Relaxed structures from a DFT study of Sc in place of Al paired with a vacancy of N at the 180° domain wall on (21-30) in wurtzite AlN

They can include metastable forms and reference structures, such as a clean host or a free molecule. Learned potentials proposed many of the starting structures, and made any amorphous part.

The defect with the wall at one place (Al107N107Sc, charge +1), relaxed in r2SCAN+rVV10:
215
Lattice="9.9454 0 0 0 8.2116 0 -0.0002 2.931 27.5021" pbc="T T T"
N 2.647 0.241 0.376
N 7.619 0.241 0.375
Al 4.561 0.253 0.38
Al 9.533 0.252 0.379
N 0.16 1.982 0.713
Al 2.074 1.971 0.715
N 5.133 1.983 0.715
Al 7.047 1.97 0.715
N 2.644 5.528 1.397
Al 4.563 5.53 1.402
N 7.616 5.528 1.396
Al 9.535 5.53 1.399
N 0.174 7.278 1.708
Al 2.059 7.272 1.697
N 5.146 7.278 1.71
Al 7.032 7.272 1.697
N 2.657 2.59 2.388
Al 4.547 2.588 2.379
N 7.63 2.59 2.388
Al 9.519 2.588 2.376
N 0.171 4.34 2.722
Al 2.062 4.346 2.713
N 5.144 4.34 2.726
Al 7.034 4.345 2.713
N 2.653 7.866 3.399
Al 4.548 7.868 3.397
N 7.625 7.866 3.398
Al 9.521 7.868 3.395
N 0.167 1.413 3.735
Al 2.063 1.411 3.732
N 5.139 1.413 3.739
Al 7.036 1.411 3.732
N 2.653 4.931 4.415
Al 4.548 4.931 4.41
N 7.625 4.93 4.415
Al 9.52 4.931 4.404
N 0.166 6.689 4.748
Al 2.064 6.69 4.741
Al 7.036 6.69 4.742
N 5.138 6.689 4.752
N 2.652 1.998 5.431
Al 4.549 1.998 5.422
N 7.624 1.998 5.431
Al 9.521 1.997 5.416
N 0.166 3.756 5.756
Al 2.062 3.757 5.753
N 5.138 3.756 5.767
Al 7.034 3.756 5.755
N 2.651 7.277 6.445
Al 4.548 7.277 6.435
N 7.623 7.276 6.445
Al 9.52 7.276 6.43
N 0.164 0.822 6.776
Al 2.06 0.823 6.77
N 5.135 0.824 6.785
Al 7.033 0.823 6.771
Al 4.548 4.344 7.446
Al 9.515 4.345 7.429
N 2.653 4.345 7.457
N 7.62 4.344 7.457
N 0.163 6.097 7.789
Al 2.06 6.101 7.782
N 5.135 6.102 7.799
Al 7.031 6.102 7.785
N 2.646 1.411 8.48
Al 4.545 1.41 8.465
N 7.62 1.409 8.476
Al 9.517 1.407 8.454
N 0.16 3.173 8.782
Al 2.054 3.17 8.784
N 5.134 3.17 8.813
Al 7.03 3.168 8.794
N 2.648 6.684 9.492
Al 4.547 6.688 9.478
N 7.618 6.685 9.491
Al 9.512 6.68 9.466
N 0.16 8.429 9.808
Al 2.053 8.437 9.806
N 5.132 8.447 9.832
Al 7.028 8.444 9.813
Al 9.511 3.764 10.45
N 2.654 3.768 10.499
Al 4.544 3.77 10.483
N 7.613 3.753 10.506
N 0.153 5.516 10.848
Al 2.049 5.52 10.833
N 5.135 5.518 10.85
Al 7.032 5.518 10.839
N 2.654 9.019 11.528
Al 4.546 9.017 11.517
N 7.611 9.037 11.522
Al 9.51 9.013 11.48
N 0.205 2.544 11.725
Al 2.057 2.55 11.759
Al 6.999 2.576 11.83
N 5.087 2.582 11.853
N 2.653 6.1 12.533
Al 4.545 6.115 12.525
N 7.615 6.099 12.547
Al 9.514 6.141 12.527
N 0.151 7.892 12.878
Al 2.043 7.863 12.878
N 5.136 7.865 12.888
Al 7.033 7.864 12.879
Al 4.687 3.171 13.568
N 7.456 3.166 13.56
Sc 9.532 3.166 13.567
N 5.098 4.947 13.905
Al 2.069 5.005 13.927
Al 7.002 4.954 13.913
N 0.216 5.068 13.928
N 2.66 8.43 14.571
Al 4.54 8.43 14.591
N 7.624 8.447 14.581
Al 9.516 8.42 14.612
Al 2.111 1.954 14.945
N 5.059 1.984 14.923
Al 7.003 1.964 14.914
N 0.22 1.901 14.997
N 2.659 5.533 15.594
N 7.612 5.524 15.578
Al 4.566 5.553 15.605
Al 9.528 5.562 15.616
Al 2.064 7.266 15.938
N 5.137 7.28 15.925
Al 7.05 7.262 15.93
N 0.155 7.274 15.952
Al 0.291 2.588 16.734
N 2.212 2.597 16.69
Al 5.216 2.6 16.714
N 7.13 2.574 16.67
Al 2.764 4.327 17.044
N 4.674 4.339 17.021
Al 7.713 4.304 17.024
N 9.634 4.319 17.012
Al 0.26 7.882 17.732
N 2.183 7.877 17.7
Al 5.239 7.874 17.721
N 7.159 7.869 17.696
Al 2.776 9.613 18.034
N 4.654 9.62 18.026
Al 7.735 9.616 18.017
N 9.623 9.627 18.036
Al 0.273 4.934 18.698
N 2.164 4.939 18.693
Al 5.256 4.938 18.704
N 7.144 4.932 18.687
Al 2.762 6.694 19.038
N 4.653 6.688 19.031
Al 7.736 6.689 19.035
N 9.626 6.686 19.035
Al 0.273 10.215 19.735
N 2.17 10.214 19.708
Al 5.25 10.215 19.728
N 7.144 10.212 19.703
N 4.656 3.761 20.042
N 9.63 3.762 20.045
Al 2.759 3.76 20.057
Al 7.733 3.757 20.054
Al 0.273 7.276 20.737
N 2.169 7.279 20.722
Al 5.246 7.277 20.735
N 7.142 7.276 20.719
Al 2.757 9.037 21.07
N 4.655 9.036 21.061
Al 7.729 9.035 21.066
N 9.627 9.034 21.064
Al 0.271 4.346 21.746
N 2.168 4.347 21.736
Al 5.243 4.345 21.745
N 7.14 4.345 21.734
Al 2.757 6.105 22.082
N 4.654 6.103 22.074
Al 7.729 6.103 22.081
N 9.626 6.103 22.076
Al 0.269 9.623 22.764
N 2.167 9.625 22.754
Al 5.242 9.623 22.762
N 7.14 9.623 22.751
Al 2.757 3.172 23.092
N 4.653 3.171 23.087
Al 7.73 3.171 23.09
N 9.626 3.171 23.087
Al 0.27 6.69 23.771
N 2.167 6.689 23.766
Al 5.243 6.69 23.77
N 7.139 6.688 23.765
Al 2.758 8.446 24.106
N 4.653 8.447 24.105
Al 7.73 8.445 24.104
N 9.626 8.447 24.106
Al 0.271 3.756 24.788
N 2.162 3.762 24.777
Al 5.244 3.756 24.787
N 7.135 3.761 24.776
Al 2.76 5.514 25.124
N 4.649 5.511 25.116
Al 7.732 5.513 25.124
N 9.621 5.511 25.116
Al 0.274 9.041 25.805
N 2.16 9.036 25.794
Al 5.247 9.041 25.805
N 7.132 9.035 25.793
Al 2.743 10.784 26.101
N 4.663 10.786 26.106
Al 7.716 10.784 26.1
N 9.635 10.786 26.106
Al 0.259 6.131 26.787
N 2.174 6.119 26.789
Al 5.232 6.131 26.787
N 7.146 6.118 26.789
Al 2.746 7.849 27.122
Al 7.718 7.849 27.121
N 4.66 7.86 27.127
N 9.631 7.86 27.126

The defect with the wall at one place (Al107N107Sc, charge +1), relaxed in r2SCAN+rVV10:
215
Lattice="9.9454 0 0 0 8.2116 0 -0.0002 2.931 27.5021" pbc="T T T"
N 2.647 0.242 0.375
N 7.619 0.242 0.375
Al 4.561 0.253 0.38
Al 9.533 0.253 0.379
N 0.16 1.983 0.713
Al 2.074 1.971 0.715
N 5.132 1.983 0.714
Al 7.046 1.971 0.715
N 2.644 5.529 1.396
Al 4.563 5.53 1.401
N 7.615 5.528 1.396
Al 9.535 5.53 1.4
N 0.174 7.278 1.708
Al 2.059 7.273 1.697
N 5.146 7.279 1.709
Al 7.032 7.273 1.697
N 2.657 2.591 2.387
Al 4.547 2.589 2.378
N 7.63 2.591 2.387
Al 9.519 2.589 2.376
N 0.172 4.341 2.722
Al 2.062 4.347 2.713
N 5.144 4.341 2.725
Al 7.034 4.346 2.713
N 2.653 7.867 3.398
Al 4.548 7.869 3.397
N 7.625 7.867 3.398
Al 9.521 7.869 3.395
N 0.167 1.414 3.734
Al 2.064 1.412 3.732
N 5.139 1.414 3.738
Al 7.036 1.412 3.732
N 2.654 4.932 4.415
Al 4.549 4.932 4.41
N 7.625 4.932 4.414
Al 9.521 4.932 4.404
N 0.167 6.69 4.748
Al 2.065 6.692 4.742
Al 7.037 6.691 4.742
N 5.139 6.691 4.752
N 2.653 2 5.431
Al 4.55 1.999 5.421
N 7.625 2 5.43
Al 9.522 1.999 5.416
N 0.167 3.757 5.756
Al 2.064 3.759 5.755
N 5.139 3.757 5.767
Al 7.035 3.758 5.755
N 2.652 7.279 6.445
Al 4.549 7.278 6.435
N 7.624 7.278 6.444
Al 9.521 7.278 6.43
N 0.166 0.824 6.776
Al 2.062 0.825 6.77
N 5.137 0.826 6.785
Al 7.035 0.825 6.771
Al 4.55 4.346 7.446
Al 9.518 4.347 7.429
N 2.654 4.347 7.458
N 7.622 4.346 7.456
N 0.165 6.099 7.79
Al 2.062 6.104 7.784
N 5.136 6.104 7.799
Al 7.033 6.104 7.784
N 2.649 1.414 8.479
Al 4.547 1.412 8.464
N 7.622 1.412 8.475
Al 9.52 1.41 8.453
N 0.163 3.175 8.782
Al 2.057 3.172 8.788
N 5.136 3.172 8.813
Al 7.032 3.171 8.793
N 2.651 6.688 9.493
Al 4.549 6.69 9.479
N 7.62 6.687 9.491
Al 9.515 6.682 9.466
N 0.163 8.432 9.807
Al 2.056 8.443 9.809
N 5.134 8.449 9.83
Al 7.03 8.446 9.811
Al 9.516 3.768 10.449
N 2.655 3.77 10.504
Al 4.545 3.772 10.483
N 7.618 3.758 10.504
N 0.155 5.52 10.849
Al 2.052 5.524 10.835
Al 7.034 5.521 10.839
N 5.137 5.52 10.851
N 2.655 9.028 11.529
Al 4.545 9.019 11.513
N 7.616 9.037 11.518
Al 9.514 9.015 11.477
N 0.202 2.547 11.726
Al 2.062 2.564 11.786
N 5.101 2.579 11.843
Al 7.012 2.575 11.822
N 2.652 6.105 12.537
Al 4.545 6.116 12.529
N 7.618 6.108 12.546
Al 9.517 6.144 12.529
N 0.155 7.899 12.879
Al 2.047 7.87 12.877
N 5.136 7.869 12.884
Al 7.033 7.872 12.878
Al 4.784 3.17 13.563
N 7.439 3.165 13.562
Sc 9.534 3.163 13.565
Al 2.064 4.987 13.912
N 5.101 4.956 13.91
Al 7.012 4.965 13.909
N 0.201 5.068 13.932
N 2.658 8.438 14.573
Al 4.545 8.426 14.586
N 7.623 8.446 14.581
Al 9.516 8.406 14.612
N 5.109 1.976 14.939
N 0.21 1.899 15.043
Al 2.059 1.939 15
Al 7.012 1.968 14.962
N 2.663 5.508 15.605
Al 4.543 5.526 15.634
N 7.627 5.511 15.599
Al 9.513 5.538 15.649
N 0.153 7.262 15.949
Al 2.066 7.261 15.927
N 5.127 7.268 15.918
Al 7.045 7.263 15.922
N 2.662 2.609 16.604
Al 4.565 2.616 16.624
N 7.616 2.588 16.605
Al 9.532 2.594 16.659
N 0.157 4.333 16.943
Al 2.068 4.331 16.949
N 5.14 4.343 16.937
Al 7.051 4.327 16.946
Al 0.261 7.881 17.725
N 2.18 7.868 17.69
Al 5.233 7.874 17.709
N 7.146 7.858 17.691
N 4.667 9.608 18.035
Al 2.755 9.591 18.057
Al 7.711 9.585 18.06
N 9.623 9.601 18.069
Al 0.258 4.941 18.739
N 2.178 4.939 18.71
Al 5.237 4.942 18.733
N 7.156 4.935 18.711
Al 2.763 6.684 19.032
N 4.648 6.689 19.026
Al 7.736 6.682 19.032
N 9.621 6.688 19.034
Al 0.273 10.211 19.732
N 2.165 10.215 19.708
Al 5.246 10.213 19.719
N 7.132 10.213 19.713
Al 2.759 3.76 20.048
N 4.649 3.755 20.042
N 9.622 3.753 20.049
Al 7.731 3.757 20.05
Al 0.271 7.28 20.738
N 2.167 7.279 20.716
Al 5.244 7.28 20.732
N 7.14 7.278 20.716
Al 2.756 9.035 21.072
N 4.652 9.037 21.059
Al 7.728 9.034 21.073
N 9.625 9.035 21.069
Al 0.27 4.343 21.75
N 2.166 4.344 21.733
Al 5.243 4.343 21.746
N 7.138 4.343 21.734
Al 2.754 6.103 22.077
N 4.652 6.102 22.069
Al 7.726 6.102 22.078
N 9.625 6.101 22.073
Al 0.267 9.622 22.766
N 2.166 9.624 22.753
Al 5.24 9.623 22.761
N 7.137 9.623 22.754
Al 2.756 3.172 23.091
N 4.651 3.171 23.087
Al 7.728 3.171 23.091
N 9.624 3.171 23.089
Al 0.268 6.689 23.77
N 2.165 6.688 23.763
Al 5.241 6.689 23.768
N 7.138 6.687 23.763
Al 2.756 8.444 24.105
N 4.652 8.446 24.104
Al 7.729 8.444 24.106
N 9.624 8.445 24.107
Al 0.27 3.756 24.789
N 2.161 3.761 24.777
Al 5.243 3.756 24.787
N 7.133 3.761 24.777
Al 2.758 5.514 25.123
N 4.648 5.511 25.114
Al 7.731 5.513 25.123
N 9.62 5.511 25.115
Al 0.273 9.041 25.805
N 2.159 9.035 25.794
Al 5.246 9.041 25.804
N 7.131 9.035 25.794
Al 2.743 10.784 26.1
N 4.662 10.785 26.105
Al 7.715 10.783 26.1
N 9.634 10.785 26.106
Al 0.259 6.131 26.786
N 2.173 6.119 26.788
Al 5.231 6.131 26.786
N 7.145 6.119 26.788
Al 2.745 7.85 27.122
Al 7.717 7.849 27.122
N 4.659 7.86 27.127
N 9.631 7.86 27.127
